Relaxed structures from a DFT study of V on Si's site at the Lomer edge dislocation in Si (Fd-3m)

They can include metastable forms and reference structures, such as a clean host or a free molecule. Learned potentials proposed many of the starting structures, and made any amorphous part.

The defect in the dipole's cell (Si559V, charge +1, net moment 2 μB), relaxed in r2SCAN:
560
Lattice="19.118 -19.3038 -1.9265 19.1181 19.3038 1.9234 0 0 15.3992" pbc="T T T"
Si 19.206 -17.249 -0.002
Si 21.217 -15.865 -0.002
Si 17.399 -15.835 0.002
Si 15.895 -11.684 -0.003
Si 19.631 -11.737 -0.003
Si 23.469 -11.731 -0.002
Si 12.126 -11.562 -0.002
Si 25.446 -10.367 -0.002
Si 10.195 -10.294 0
Si 14.051 -10.295 -0.001
Si 17.782 -10.319 -0.003
Si 21.552 -10.342 -0.003
Si 8.271 -6.472 0
Si 12.11 -6.472 -0.001
Si 15.819 -6.307 -0.002
Si 19.525 -6.19 -0.002
Si 23.397 -6.161 -0.003
Si 31.281 -6.051 0.01
Si 27.347 -6.05 0.009
Si 10.191 -5.235 0
Si 6.489 -5.019 0.001
Si 13.894 -5.018 -0.001
Si 17.575 -4.809 -0.002
Si 21.391 -4.802 -0.004
Si 25.287 -4.734 -0.011
Si 33.34 -4.736 -0.011
Si 29.314 -4.629 0.001
Si 9 -1.24 0
Si 11.38 -1.24 0.001
Si 5.416 -0.761 0
Si 14.964 -0.759 -0.001
Si 1.552 -0.706 0
Si 18.833 -0.704 -0.001
Si 22.707 -0.664 -0.003
Si 35.92 -0.664 -0.004
Si 26.603 -0.529 -0.01
Si 32.028 -0.529 -0.011
Si 18.848 -18.593 1.922
Si 17.588 -14.483 1.926
Si 21.398 -14.495 1.923
Si 19.535 -13.103 1.924
Si 23.395 -13.133 1.923
Si 15.825 -12.997 1.922
Si 10.191 -9.015 1.924
Si 14.047 -9.011 1.923
Si 17.781 -8.982 1.922
Si 21.551 -8.951 1.922
Si 25.443 -8.941 1.929
Si 29.312 -8.923 1.922
Si 8.261 -7.746 1.925
Si 12.125 -7.746 1.925
Si 15.893 -7.62 1.924
Si 19.625 -7.559 1.922
Si 23.468 -7.566 1.922
Si 27.362 -7.492 1.925
Si 10.19 -3.99 1.925
Si 6.583 -3.719 1.926
Si 13.796 -3.718 1.924
Si 17.377 -3.453 1.922
Si 21.209 -3.43 1.921
Si 25.162 -3.341 1.917
Si 33.466 -3.343 1.917
Si 29.316 -3.117 1.897
Si 8.503 -2.473 1.925
Si 11.877 -2.473 1.925
Si 4.987 -2.093 1.925
Si 15.394 -2.091 1.924
Si 19.195 -2.047 1.924
Si 23.058 -2.017 1.921
Si 35.57 -2.019 1.919
Si 27.054 -1.888 1.906
Si 31.577 -1.888 1.905
Si 7.94 1.9 1.925
Si 12.442 1.9 1.925
Si 3.943 2.025 1.925
Si 16.441 2.024 1.925
Si 20.301 2.052 1.925
Si 24.088 2.105 1.933
Si 34.541 2.107 1.93
Si 27.631 2.464 1.915
Si 31.001 2.465 1.914
Si 10.19 3.117 1.925
Si 6.045 3.348 1.924
Si 14.338 3.346 1.926
Si 18.289 3.436 1.926
Si 22.114 3.466 1.931
Si 25.711 3.712 1.923
Si 32.923 3.713 1.92
Si 29.316 3.986 1.921
Si 8.257 7.488 1.925
Si 12.129 7.487 1.925
Si 16.036 7.57 1.925
Si 19.875 7.563 1.926
Si 23.611 7.618 1.924
Si 27.379 7.741 1.922
Si 10.193 8.931 1.924
Si 14.059 8.935 1.925
Si 17.954 8.958 1.925
Si 21.724 8.982 1.925
Si 25.457 9.008 1.924
Si 23.682 12.995 1.924
Si 16.111 13.14 1.924
Si 19.979 13.11 1.925
Si 18.116 14.499 1.923
Si 21.929 14.491 1.924
Si 19.201 -17.252 3.847
Si 21.214 -15.867 3.846
Si 17.389 -15.844 3.846
Si 15.894 -11.684 3.847
Si 19.632 -11.735 3.847
Si 12.126 -11.562 3.848
Si 10.195 -10.294 3.85
Si 14.051 -10.295 3.849
Si 17.782 -10.319 3.847
Si 21.552 -10.341 3.848
Si 8.27 -6.472 3.85
Si 12.11 -6.472 3.849
Si 15.82 -6.307 3.848
Si 19.528 -6.189 3.847
Si 23.398 -6.163 3.846
Si 27.353 -6.031 3.842
Si 31.274 -6.032 3.842
Si 10.191 -5.235 3.85
Si 13.895 -5.018 3.849
Si 17.577 -4.809 3.848
Si 21.396 -4.801 3.846
Si 25.29 -4.735 3.844
Si 33.337 -4.738 3.844
Si 29.314 -4.559 3.839
Si 9 -1.24 3.849
Si 5.412 -0.761 3.85
Si 14.967 -0.76 3.849
Si 1.544 -0.707 3.849
Si 18.84 -0.706 3.848
Si 22.72 -0.668 3.846
Si 35.907 -0.669 3.845
Si 26.664 -0.552 3.841
Si 31.967 -0.552 3.839
Si 7.544 0.551 3.849
Si 12.837 0.551 3.85
Si 3.604 0.672 3.849
Si 16.781 0.671 3.85
Si 20.661 0.71 3.849
Si 24.534 0.765 3.849
Si 34.098 0.766 3.845
Si 28.126 1.237 3.844
Si 30.508 1.237 3.844
Si 10.192 4.577 3.85
Si 6.171 4.745 3.849
Si 25.61 5.014 3.847
Si 33.017 5.015 3.844
Si 29.314 5.229 3.846
Si 8.231 6.041 3.849
Si 12.154 6.04 3.85
Si 23.685 6.304 3.85
Si 27.395 6.468 3.848
Si 31.235 6.468 3.847
Si 17.955 10.349 3.85
Si 25.454 10.292 3.848
Si 16.038 11.735 3.848
Si 19.88 11.741 3.85
Si 23.612 11.682 3.849
Si 22.121 15.848 3.849
Si 18.296 15.87 3.848
Si 20.309 17.255 3.847
Si 23.467 -11.733 3.85
Si 25.444 -10.37 3.852
Si 6.488 -5.019 3.85
Si 11.38 -1.24 3.85
Si 14.214 4.744 3.851
Si 18.107 4.806 3.851
Si 21.919 4.817 3.854
Si 16.108 6.168 3.851
Si 19.972 6.197 3.852
Si 21.724 10.319 3.85
Si 14.064 10.361 3.856
Si 12.146 11.809 3.852
Si 18.848 -18.593 5.772
Si 17.587 -14.484 5.768
Si 21.396 -14.498 5.771
Si 19.534 -13.104 5.77
Si 23.392 -13.137 5.772
Si 15.825 -12.998 5.772
Si 10.191 -9.014 5.774
Si 14.048 -9.011 5.773
Si 17.782 -8.982 5.771
Si 21.553 -8.95 5.772
Si 25.451 -8.929 5.772
Si 29.312 -8.92 5.772
Si 8.261 -7.746 5.775
Si 12.125 -7.746 5.775
Si 15.894 -7.62 5.773
Si 19.627 -7.558 5.772
Si 23.47 -7.564 5.772
Si 27.377 -7.473 5.772
Si 10.19 -3.99 5.774
Si 6.583 -3.718 5.775
Si 13.796 -3.718 5.773
Si 17.379 -3.454 5.772
Si 21.212 -3.431 5.772
Si 25.165 -3.342 5.772
Si 33.463 -3.344 5.772
Si 29.316 -3.113 5.772
Si 8.503 -2.473 5.774
Si 11.877 -2.473 5.775
Si 4.986 -2.093 5.774
Si 15.396 -2.091 5.774
Si 19.198 -2.048 5.774
Si 23.061 -2.018 5.773
Si 35.567 -2.02 5.771
Si 27.061 -1.893 5.773
Si 31.569 -1.893 5.772
Si 7.939 1.899 5.774
Si 12.443 1.899 5.774
Si 3.941 2.024 5.774
Si 16.444 2.023 5.774
Si 20.305 2.05 5.773
Si 24.105 2.092 5.774
Si 34.525 2.095 5.77
Si 27.629 2.467 5.772
Si 31.002 2.467 5.771
Si 10.19 3.116 5.774
Si 6.044 3.347 5.773
Si 14.34 3.345 5.775
Si 18.292 3.434 5.775
Si 22.123 3.457 5.775
Si 25.711 3.715 5.774
Si 32.922 3.716 5.77
Si 29.316 3.986 5.772
Si 8.258 7.488 5.775
Si 12.129 7.487 5.775
Si 16.038 7.567 5.778
Si 19.874 7.566 5.775
Si 23.612 7.617 5.774
Si 27.379 7.742 5.772
Si 10.193 8.933 5.774
Si 14.061 8.931 5.779
Si 17.953 8.959 5.775
Si 21.725 8.982 5.775
Si 25.457 9.008 5.774
Si 23.68 12.996 5.774
Si 16.11 13.138 5.773
Si 19.976 13.111 5.774
Si 18.111 14.499 5.773
Si 21.926 14.491 5.773
Si 19.205 -17.25 7.696
Si 21.217 -15.866 7.696
Si 17.398 -15.835 7.691
Si 15.894 -11.685 7.696
Si 19.63 -11.738 7.696
Si 23.467 -11.734 7.694
Si 12.126 -11.563 7.698
Si 25.444 -10.371 7.693
Si 10.195 -10.294 7.699
Si 14.051 -10.296 7.698
Si 17.782 -10.32 7.696
Si 21.551 -10.343 7.696
Si 8.27 -6.472 7.699
Si 12.11 -6.472 7.699
Si 15.82 -6.307 7.697
Si 19.528 -6.19 7.697
Si 23.398 -6.163 7.698
Si 27.353 -6.031 7.703
Si 31.274 -6.032 7.703
Si 10.191 -5.235 7.7
Si 6.488 -5.019 7.7
Si 13.895 -5.018 7.699
Si 17.577 -4.809 7.698
Si 21.396 -4.802 7.698
Si 25.29 -4.735 7.7
Si 33.337 -4.737 7.7
Si 29.314 -4.558 7.706
Si 8.999 -1.24 7.699
Si 11.38 -1.24 7.7
Si 5.412 -0.761 7.699
Si 14.967 -0.76 7.698
Si 1.544 -0.707 7.699
Si 18.84 -0.706 7.698
Si 22.72 -0.668 7.698
Si 35.907 -0.669 7.697
Si 26.664 -0.552 7.705
Si 31.967 -0.552 7.703
Si 7.544 0.551 7.699
Si 12.837 0.55 7.699
Si 3.603 0.672 7.699
Si 16.781 0.671 7.7
Si 20.661 0.71 7.7
Si 24.534 0.765 7.699
Si 34.098 0.766 7.696
Si 28.125 1.237 7.7
Si 30.508 1.237 7.699
Si 10.192 4.576 7.699
Si 6.17 4.744 7.698
Si 14.214 4.743 7.699
Si 18.109 4.803 7.699
Si 21.919 4.817 7.695
Si 25.611 5.013 7.7
Si 33.017 5.015 7.696
Si 29.314 5.229 7.697
Si 8.231 6.04 7.699
Si 12.153 6.039 7.699
Si 16.112 6.163 7.699
Si 19.973 6.197 7.698
Si 23.686 6.304 7.7
Si 27.395 6.468 7.697
Si 31.235 6.467 7.697
Si 17.953 10.35 7.699
Si 21.723 10.32 7.7
Si 25.454 10.292 7.698
Si 14.056 10.373 7.699
Si 16.036 11.737 7.699
Si 19.878 11.742 7.699
Si 23.611 11.683 7.699
Si 12.13 11.83 7.699
Si 22.12 15.847 7.699
Si 18.293 15.869 7.698
Si 20.307 17.254 7.697
Si 18.855 -18.592 9.622
Si 17.587 -14.485 9.621
Si 21.398 -14.495 9.621
Si 19.534 -13.105 9.621
Si 23.395 -13.133 9.621
Si 15.825 -12.998 9.622
Si 10.191 -9.015 9.623
Si 14.047 -9.012 9.622
Si 17.781 -8.983 9.621
Si 21.55 -8.952 9.621
Si 25.443 -8.941 9.615
Si 29.312 -8.923 9.622
Si 8.261 -7.746 9.624
Si 12.125 -7.746 9.624
Si 15.893 -7.62 9.623
Si 19.625 -7.559 9.621
Si 23.468 -7.567 9.622
Si 27.361 -7.493 9.619
Si 10.19 -3.99 9.624
Si 6.583 -3.719 9.625
Si 13.796 -3.718 9.623
Si 17.377 -3.453 9.622
Si 21.209 -3.43 9.623
Si 25.162 -3.341 9.627
Si 33.466 -3.343 9.627
Si 29.316 -3.117 9.648
Si 8.503 -2.473 9.624
Si 11.877 -2.473 9.624
Si 4.987 -2.093 9.624
Si 15.395 -2.091 9.624
Si 19.195 -2.047 9.624
Si 23.057 -2.017 9.625
Si 35.57 -2.019 9.623
Si 27.054 -1.888 9.64
Si 31.577 -1.888 9.639
Si 7.94 1.9 9.623
Si 12.442 1.9 9.624
Si 3.943 2.024 9.623
Si 16.441 2.023 9.623
Si 20.301 2.051 9.623
Si 24.088 2.105 9.614
Si 34.541 2.107 9.612
Si 27.631 2.464 9.63
Si 31.001 2.465 9.629
Si 10.19 3.116 9.624
Si 6.045 3.347 9.623
Si 14.339 3.346 9.624
Si 18.29 3.434 9.625
Si 22.114 3.466 9.619
Si 25.711 3.712 9.624
Si 32.922 3.713 9.621
Si 29.316 3.986 9.623
Si 8.257 7.487 9.622
Si 12.129 7.487 9.623
Si 16.038 7.567 9.621
Si 19.876 7.563 9.624
Si 23.611 7.617 9.624
Si 27.379 7.741 9.622
Si 10.193 8.932 9.624
Si 14.061 8.931 9.619
Si 17.954 8.957 9.624
Si 21.724 8.982 9.624
Si 25.457 9.008 9.623
Si 23.68 12.996 9.624
Si 16.11 13.138 9.625
Si 19.976 13.111 9.624
Si 18.111 14.499 9.624
Si 21.926 14.491 9.623
Si 19.206 -17.249 11.547
Si 21.218 -15.865 11.546
Si 17.395 -15.839 11.546
Si 15.895 -11.684 11.546
Si 19.631 -11.737 11.546
Si 23.469 -11.731 11.546
Si 12.126 -11.563 11.548
Si 25.446 -10.367 11.546
Si 10.195 -10.295 11.549
Si 14.051 -10.296 11.548
Si 17.783 -10.319 11.546
Si 21.552 -10.342 11.547
Si 8.27 -6.472 11.549
Si 12.11 -6.472 11.548
Si 15.819 -6.307 11.547
Si 19.525 -6.19 11.545
Si 23.396 -6.161 11.546
Si 31.281 -6.051 11.535
Si 27.346 -6.05 11.535
Si 10.191 -5.235 11.549
Si 6.489 -5.019 11.55
Si 13.894 -5.018 11.548
Si 17.574 -4.809 11.547
Si 21.391 -4.802 11.548
Si 29.314 -4.629 11.545
Si 9 -1.24 11.549
Si 11.38 -1.24 11.549
Si 5.416 -0.761 11.549
Si 14.964 -0.76 11.548
Si 1.551 -0.705 11.548
Si 18.832 -0.705 11.547
Si 22.706 -0.664 11.548
Si 35.92 -0.664 11.546
Si 7.546 0.551 11.549
Si 12.835 0.551 11.549
Si 3.608 0.673 11.548
Si 16.776 0.672 11.549
Si 20.653 0.711 11.549
Si 24.509 0.786 11.534
Si 34.123 0.786 11.532
Si 30.512 1.22 11.55
Si 10.192 4.577 11.548
Si 6.171 4.745 11.548
Si 14.214 4.743 11.549
Si 18.107 4.806 11.549
Si 21.92 4.815 11.548
Si 25.609 5.013 11.549
Si 33.018 5.014 11.546
Si 29.314 5.23 11.547
Si 8.231 6.041 11.548
Si 12.154 6.04 11.548
Si 16.108 6.168 11.548
Si 19.973 6.196 11.549
Si 23.685 6.304 11.55
Si 27.395 6.467 11.547
Si 31.236 6.467 11.546
Si 17.955 10.348 11.548
Si 21.724 10.319 11.549
Si 25.454 10.292 11.547
Si 14.064 10.361 11.542
Si 16.038 11.735 11.549
Si 19.88 11.741 11.548
Si 23.612 11.682 11.548
Si 12.145 11.81 11.546
Si 22.121 15.848 11.548
Si 18.296 15.87 11.549
Si 20.309 17.255 11.548
Si 25.286 -4.734 11.555
Si 33.34 -4.736 11.555
Si 26.602 -0.529 11.555
Si 32.028 -0.529 11.554
Si 28.121 1.22 11.55
Si 18.856 -18.591 13.472
Si 17.587 -14.485 13.472
Si 21.398 -14.495 13.471
Si 19.534 -13.104 13.472
Si 23.395 -13.133 13.472
Si 15.825 -12.998 13.471
Si 10.191 -9.015 13.473
Si 14.048 -9.012 13.473
Si 17.782 -8.982 13.471
Si 21.552 -8.95 13.471
Si 25.45 -8.933 13.472
Si 29.313 -8.923 13.472
Si 8.261 -7.746 13.474
Si 12.125 -7.746 13.474
Si 15.893 -7.62 13.473
Si 19.627 -7.558 13.472
Si 23.47 -7.564 13.472
Si 27.372 -7.483 13.472
Si 10.19 -3.991 13.474
Si 6.587 -3.72 13.475
Si 13.792 -3.719 13.473
Si 17.366 -3.455 13.471
Si 21.182 -3.432 13.471
Si 25.11 -3.321 13.472
Si 33.517 -3.323 13.472
V 29.316 -3.044 13.472
Si 8.505 -2.473 13.474
Si 11.875 -2.473 13.475
Si 4.994 -2.092 13.474
Si 15.388 -2.09 13.474
Si 19.179 -2.047 13.474
Si 23.022 -2.023 13.473
Si 35.606 -2.024 13.471
Si 26.965 -1.859 13.472
Si 31.664 -1.859 13.471
Si 7.94 1.9 13.474
Si 12.442 1.9 13.474
Si 3.944 2.025 13.473
Si 16.441 2.024 13.474
Si 20.3 2.053 13.473
Si 24.093 2.1 13.473
Si 34.537 2.103 13.47
Si 27.633 2.463 13.472
Si 30.999 2.464 13.471
Si 10.19 3.117 13.474
Si 6.045 3.348 13.473
Si 14.338 3.346 13.475
Si 18.289 3.437 13.475
Si 22.117 3.462 13.475
Si 25.712 3.711 13.474
Si 32.921 3.711 13.47
Si 29.316 3.986 13.472
Si 8.257 7.488 13.473
Si 12.129 7.487 13.473
Si 16.036 7.57 13.474
Si 19.875 7.563 13.474
Si 23.611 7.618 13.474
Si 27.378 7.741 13.472
Si 10.193 8.931 13.474
Si 14.059 8.935 13.473
Si 17.954 8.958 13.474
Si 21.724 8.982 13.475
Si 25.457 9.008 13.473
Si 23.682 12.995 13.473
Si 16.111 13.14 13.473
Si 19.979 13.11 13.473
Si 18.115 14.499 13.474
Si 21.929 14.491 13.473
Si 7.546 0.552 15.399
Si 12.835 0.551 15.399
Si 3.608 0.673 15.399
Si 16.776 0.672 15.4
Si 20.653 0.711 15.399
Si 24.509 0.785 15.413
Si 34.123 0.786 15.409
Si 28.121 1.22 15.393
Si 30.513 1.22 15.393
Si 10.192 4.578 15.399
Si 6.171 4.745 15.398
Si 14.214 4.744 15.399
Si 18.106 4.806 15.4
Si 21.92 4.816 15.4
Si 25.609 5.013 15.397
Si 33.018 5.014 15.394
Si 29.314 5.23 15.396
Si 8.231 6.041 15.399
Si 12.154 6.04 15.399
Si 16.108 6.168 15.399
Si 19.973 6.196 15.4
Si 23.685 6.304 15.399
Si 27.395 6.467 15.397
Si 31.236 6.467 15.396
Si 17.954 10.35 15.399
Si 21.723 10.319 15.399
Si 25.454 10.292 15.398
Si 14.057 10.369 15.399
Si 16.036 11.736 15.399
Si 19.879 11.742 15.399
Si 23.612 11.682 15.398
Si 12.135 11.82 15.399
Si 22.133 15.847 15.398
Si 18.323 15.869 15.398
Si 20.326 17.255 15.397
